Relaxed structures: Im-3m Na(110) on P6/mmm TiB2(10-12)

9 cells of Na(110) on 6 of TiB2(10-12), with [3-31] along [1-210]; the film is strained by +1.0% and −0.7% in the plane and −0.2% along its normal. The learned potential PET-MAD placed the film on the substrate, for up to three pairs of terminations. DFT then relaxed up to 6 Å on each side of the interface, with the rest of the substrate held and the rest of the film rigid, and the same atoms of each slab alone.

The interface (B96Na36Ti48), relaxed in r2SCAN+rVV10:
180
Lattice="-9.0793 0 0 -3.0264 -12.3027 0 0 0 34.56" pbc="T T F"
Ti -9.081 -11.715 6.769
Ti -6.054 -11.715 6.769
Ti -3.028 -11.715 6.769
Ti -9.081 -5.563 6.769
Ti -6.054 -5.563 6.769
Ti -3.028 -5.563 6.769
B -9.079 -7.917 7.206
B -6.053 -7.917 7.206
B -3.026 -7.917 7.206
B -9.079 -1.766 7.206
B -6.053 -1.766 7.206
B -3.026 -1.766 7.206
B -10.592 -7.183 7.454
B -7.566 -7.183 7.454
B -4.539 -7.183 7.454
B -7.566 -1.032 7.454
B -4.539 -1.032 7.454
B -1.513 -1.032 7.454
Ti -10.594 -9.449 8.062
Ti -7.567 -9.449 8.062
Ti -4.541 -9.449 8.062
Ti -7.567 -3.297 8.062
Ti -4.541 -3.297 8.062
Ti -1.514 -3.297 8.062
B -10.593 -11.82 8.488
B -7.566 -11.82 8.488
B -4.54 -11.82 8.488
B -7.566 -5.669 8.488
B -4.54 -5.669 8.488
B -1.514 -5.669 8.488
B -9.08 -11.066 8.945
B -6.054 -11.066 8.945
B -3.027 -11.066 8.945
B -9.08 -4.914 8.945
B -6.054 -4.914 8.945
B -3.027 -4.914 8.945
Ti -9.079 -7.241 9.449
Ti -6.053 -7.241 9.449
Ti -3.026 -7.241 9.449
Ti -9.079 -1.09 9.449
Ti -6.053 -1.09 9.449
Ti -3.026 -1.09 9.449
B -9.079 -9.581 9.892
B -6.053 -9.581 9.892
B -3.027 -9.581 9.892
B -9.079 -3.43 9.892
B -6.053 -3.43 9.892
B -3.027 -3.43 9.892
B -10.593 -8.83 10.328
B -7.566 -8.83 10.328
B -4.54 -8.83 10.328
B -7.566 -2.678 10.328
B -4.54 -2.678 10.328
B -1.514 -2.678 10.328
Ti -10.593 -11.169 10.788
Ti -7.566 -11.169 10.788
Ti -4.54 -11.169 10.788
Ti -7.566 -5.018 10.788
Ti -4.54 -5.018 10.788
Ti -1.513 -5.018 10.788
B -10.592 -7.345 11.255
B -7.566 -7.345 11.255
B -4.54 -7.345 11.255
B -7.566 -1.193 11.255
B -4.54 -1.193 11.255
B -1.513 -1.193 11.255
B -9.079 -6.603 11.701
B -6.053 -6.603 11.701
B -3.026 -6.603 11.701
B -9.079 -0.451 11.701
B -6.053 -0.451 11.701
B -3.026 -0.451 11.701
Ti -9.08 -8.94 12.164
Ti -6.054 -8.939 12.165
Ti -3.028 -8.94 12.165
Ti -9.08 -2.787 12.163
Ti -6.054 -2.787 12.164
Ti -3.027 -2.788 12.165
B -9.08 -11.271 12.625
B -6.053 -11.271 12.626
B -3.027 -11.271 12.626
B -9.08 -5.119 12.624
B -6.053 -5.119 12.624
B -3.027 -5.119 12.625
B -10.594 -10.525 13.073
B -7.566 -10.525 13.073
B -4.54 -10.525 13.076
B -7.566 -4.372 13.071
B -4.54 -4.373 13.074
B -1.515 -4.372 13.073
Ti -10.594 -6.7 13.547
Ti -7.565 -6.7 13.548
Ti -4.54 -6.701 13.549
Ti -7.567 -0.549 13.553
Ti -4.539 -0.549 13.551
Ti -1.512 -0.549 13.552
B -10.594 -9.032 13.995
B -7.566 -9.032 13.997
B -4.541 -9.031 13.999
B -7.567 -2.88 13.999
B -4.54 -2.88 13.998
B -1.514 -2.88 13.998
B -9.079 -8.271 14.444
B -6.055 -8.271 14.45
B -3.027 -8.27 14.447
B -3.027 -2.12 14.449
B -9.079 -2.119 14.452
B -6.054 -2.12 14.451
Ti -9.08 -10.642 14.883
Ti -6.052 -10.64 14.889
Ti -3.028 -10.639 14.891
Ti -9.082 -4.494 14.878
Ti -6.051 -4.491 14.88
Ti -3.03 -4.489 14.89
B -9.082 -6.792 15.421
B -6.057 -6.789 15.425
B -3.027 -6.788 15.422
B -9.081 -0.639 15.428
B -6.054 -0.64 15.426
B -3.026 -0.639 15.425
B -10.593 -12.201 15.896
B -7.566 -12.201 15.891
B -4.539 -12.201 15.896
B -4.543 -6.056 15.899
B -1.509 -6.052 15.88
B -7.575 -6.048 15.874
Ti -10.588 -8.418 16.214
Ti -7.575 -8.419 16.232
Ti -4.542 -8.416 16.218
Ti -7.563 -2.278 16.243
Ti -4.541 -2.277 16.22
Ti -1.517 -2.276 16.226
B -10.591 -10.644 16.727
B -7.565 -10.645 16.719
B -4.539 -10.647 16.747
B -7.572 -4.5 16.695
B -1.507 -4.505 16.713
B -4.545 -4.512 16.753
B -9.076 -9.871 16.991
B -6.057 -9.864 17.026
B -3.02 -9.861 17.035
B -9.072 -3.724 16.969
B -6.063 -3.734 17.011
B -3.021 -3.733 17.045
Na -2.92 -6.233 18.199
Na -9.054 -0.063 18.212
Na -3.043 -0.073 18.201
Na -6.059 -0.01 18.209
Na -6.336 -6.225 18.256
Na -4.555 -9.402 19.253
Na -9.565 -8.804 19.27
Na -1.032 -3.512 19.267
Na -4.742 -3.24 19.259
Na -4.718 -11.966 21.908
Na -7.035 -9.03 21.949
Na -3.619 -7.43 21.944
Na -9.41 -6.214 21.887
Na -8.2 -2.104 21.853
Na -5.021 -0.627 21.879
Na -6.12 -4.998 22.034
Na -10.629 -10.439 22.059
Na -2.753 -3.496 22.237
Na -7.594 -11.041 24.962
Na -4.231 -9.674 24.962
Na -9.948 -8.307 24.962
Na -6.585 -6.94 24.962
Na -3.222 -5.573 24.962
Na -8.939 -4.206 24.962
Na -5.576 -2.839 24.962
Na -2.213 -1.472 24.962
Na -7.93 -0.105 24.962
Na -4.735 -11.72 27.913
Na -10.452 -10.354 27.913
Na -7.089 -8.987 27.913
Na -3.726 -7.62 27.913
Na -9.443 -6.253 27.913
Na -6.08 -4.886 27.913
Na -2.718 -3.519 27.913
Na -8.434 -2.152 27.913
Na -5.071 -0.785 27.913

The strained slab of Im-3m Na(110) alone (Na36), relaxed in r2SCAN+rVV10:
36
Lattice="-9.0793 0 0 -3.0264 -12.3027 0 0 0 22.4" pbc="T T F"
Na -7.609 -11.031 6.826
Na -4.256 -9.676 6.798
Na -9.995 -8.318 6.774
Na -6.62 -6.97 6.767
Na -3.262 -5.567 6.793
Na -8.96 -4.179 6.788
Na -5.633 -2.809 6.763
Na -2.236 -1.448 6.804
Na -7.957 -0.103 6.779
Na -10.467 -10.347 9.717
Na -3.752 -7.636 9.703
Na -9.477 -6.272 9.733
Na -6.087 -4.875 9.718
Na -2.741 -3.501 9.726
Na -8.438 -2.172 9.73
Na -4.789 -11.753 9.773
Na -7.089 -9.009 9.781
Na -5.096 -0.767 9.764
Na -7.612 -11.04 12.687
Na -4.249 -9.672 12.687
Na -9.966 -8.306 12.687
Na -6.603 -6.939 12.687
Na -3.24 -5.572 12.687
Na -8.957 -4.205 12.687
Na -5.594 -2.838 12.687
Na -2.231 -1.471 12.687
Na -7.948 -0.104 12.687
Na -4.753 -11.719 15.637
Na -10.47 -10.352 15.637
Na -7.107 -8.985 15.637
Na -3.744 -7.618 15.637
Na -9.461 -6.251 15.637
Na -6.098 -4.884 15.637
Na -2.736 -3.517 15.637
Na -8.452 -2.15 15.637
Na -5.089 -0.783 15.637

The interface (B96Na36Ti48), relaxed in r2SCAN+rVV10:
180
Lattice="-9.0793 0 0 -3.0264 -12.3027 0 0 0 34.56" pbc="T T F"
B -9.078 -7.999 6.624
B -6.051 -7.999 6.624
B -3.025 -7.999 6.624
B -9.078 -1.848 6.624
B -6.051 -1.848 6.624
B -3.025 -1.848 6.624
B -10.592 -7.229 6.911
B -7.565 -7.229 6.911
B -4.539 -7.229 6.911
B -7.565 -1.077 6.911
B -4.539 -1.077 6.911
B -1.512 -1.077 6.911
Ti -10.592 -9.435 7.329
Ti -7.566 -9.435 7.329
Ti -4.54 -9.435 7.329
Ti -7.566 -3.283 7.329
Ti -4.54 -3.283 7.329
Ti -1.513 -3.283 7.329
B -10.592 -11.828 7.735
B -7.566 -11.828 7.735
B -4.539 -11.828 7.735
B -7.566 -5.676 7.735
B -4.539 -5.676 7.735
B -1.513 -5.676 7.735
B -9.08 -11.08 8.167
B -6.053 -11.08 8.167
B -3.027 -11.08 8.167
B -9.08 -4.928 8.167
B -6.053 -4.928 8.167
B -3.027 -4.928 8.167
Ti -9.079 -7.212 8.724
Ti -6.053 -7.212 8.724
Ti -3.027 -7.212 8.724
Ti -9.079 -1.061 8.724
Ti -6.053 -1.061 8.724
Ti -3.027 -1.061 8.724
B -9.079 -9.591 9.154
B -6.053 -9.591 9.154
B -3.027 -9.591 9.154
B -9.079 -3.439 9.154
B -6.053 -3.439 9.154
B -3.027 -3.439 9.154
B -10.593 -8.833 9.606
B -7.567 -8.833 9.606
B -4.54 -8.833 9.606
B -7.567 -2.682 9.606
B -4.54 -2.682 9.606
B -1.514 -2.682 9.606
Ti -10.593 -11.161 10.057
Ti -7.566 -11.161 10.057
Ti -4.54 -11.161 10.057
Ti -7.566 -5.01 10.057
Ti -4.54 -5.01 10.057
Ti -1.513 -5.01 10.057
B -10.593 -7.341 10.525
B -7.566 -7.341 10.525
B -4.54 -7.341 10.525
B -7.566 -1.19 10.525
B -4.54 -1.19 10.525
B -1.513 -1.19 10.525
B -9.08 -6.596 10.979
B -6.053 -6.596 10.979
B -3.027 -6.596 10.979
B -9.08 -0.445 10.979
B -6.053 -0.445 10.979
B -3.027 -0.445 10.979
Ti -9.079 -8.934 11.43
Ti -6.053 -8.934 11.43
Ti -3.026 -8.934 11.43
Ti -9.079 -2.783 11.43
Ti -6.053 -2.783 11.43
Ti -3.026 -2.783 11.43
B -9.08 -11.261 11.894
B -6.053 -11.26 11.894
B -3.027 -11.261 11.894
B -9.08 -5.109 11.893
B -6.054 -5.109 11.893
B -3.028 -5.109 11.893
B -10.593 -10.518 12.344
B -7.566 -10.517 12.344
B -4.54 -10.517 12.345
B -7.566 -4.365 12.345
B -4.54 -4.366 12.344
B -1.513 -4.366 12.343
Ti -10.595 -6.698 12.819
Ti -7.567 -6.696 12.819
Ti -4.54 -6.698 12.82
Ti -7.566 -0.547 12.822
Ti -4.543 -0.546 12.821
Ti -1.514 -0.545 12.82
B -10.595 -9.034 13.265
B -7.567 -9.033 13.264
B -4.541 -9.034 13.27
B -7.567 -2.882 13.271
B -4.543 -2.881 13.267
B -1.514 -2.881 13.264
B -9.081 -8.286 13.717
B -6.052 -8.287 13.722
B -3.029 -8.287 13.724
B -9.078 -2.136 13.723
B -6.055 -2.135 13.726
B -3.029 -2.134 13.717
Ti -9.08 -10.618 14.165
Ti -6.055 -10.617 14.167
Ti -3.026 -10.618 14.167
Ti -9.082 -4.466 14.167
Ti -6.054 -4.466 14.167
Ti -3.028 -4.468 14.162
B -9.084 -6.796 14.659
B -6.054 -6.798 14.662
B -3.029 -6.799 14.667
B -9.079 -0.646 14.664
B -6.055 -0.647 14.673
B -3.03 -0.644 14.662
B -10.589 -12.199 15.126
B -7.568 -12.197 15.121
B -4.541 -12.199 15.116
B -7.569 -6.048 15.114
B -4.538 -6.047 15.12
B -1.516 -6.046 15.118
Ti -10.59 -8.389 15.513
Ti -7.568 -8.39 15.508
Ti -4.542 -8.39 15.542
Ti -7.568 -2.241 15.543
Ti -4.536 -2.239 15.519
Ti -1.517 -2.241 15.502
B -10.591 -10.664 16.095
B -7.568 -10.66 16.089
B -4.543 -10.67 16.088
B -7.571 -4.519 16.091
B -4.539 -4.513 16.088
B -1.516 -4.514 16.096
B -9.078 -9.953 16.396
B -6.055 -9.963 16.404
B -3.029 -9.965 16.398
B -9.082 -3.813 16.409
B -6.056 -3.815 16.398
B -3.024 -3.804 16.393
Ti -6.06 -12.227 16.841
Ti -3.03 -12.225 16.829
Ti -9.082 -6.089 16.831
Ti -6.058 -6.074 16.825
Ti -3.029 -6.069 16.845
Ti -9.066 -12.213 16.855
Na -10.65 -9.103 18.533
Na -4.545 -3.127 18.544
Na -1.45 -2.612 18.491
Na -7.564 -9.069 18.56
Na -4.527 -9.899 18.683
Na -7.566 -3.668 18.685
Na -4.881 -6.716 19.742
Na -7.593 -0.324 19.732
Na -1.432 -5.767 19.792
Na -3.727 -0.23 20.341
Na -7.811 -6.004 21.866
Na -3.56 -11.541 22.112
Na -9.05 -10.29 22.056
Na -1.079 -2.982 22.081
Na -5.833 -8.927 22.231
Na -2.386 -7.81 22.237
Na -4.213 -4.587 22.176
Na -6.62 -2.157 22.278
Na -9.439 -12.277 25.089
Na -6.076 -10.91 25.089
Na -2.714 -9.543 25.089
Na -8.43 -8.177 25.089
Na -5.067 -6.809 25.089
Na -1.705 -5.443 25.089
Na -7.421 -4.076 25.089
Na -4.059 -2.709 25.089
Na -0.696 -1.342 25.089
Na -3.218 -11.59 28.039
Na -8.934 -10.223 28.039
Na -5.572 -8.856 28.039
Na -2.209 -7.489 28.039
Na -7.926 -6.122 28.039
Na -4.563 -4.755 28.039
Na -1.2 -3.388 28.039
Na -6.917 -2.021 28.039
Na -3.554 -0.654 28.039
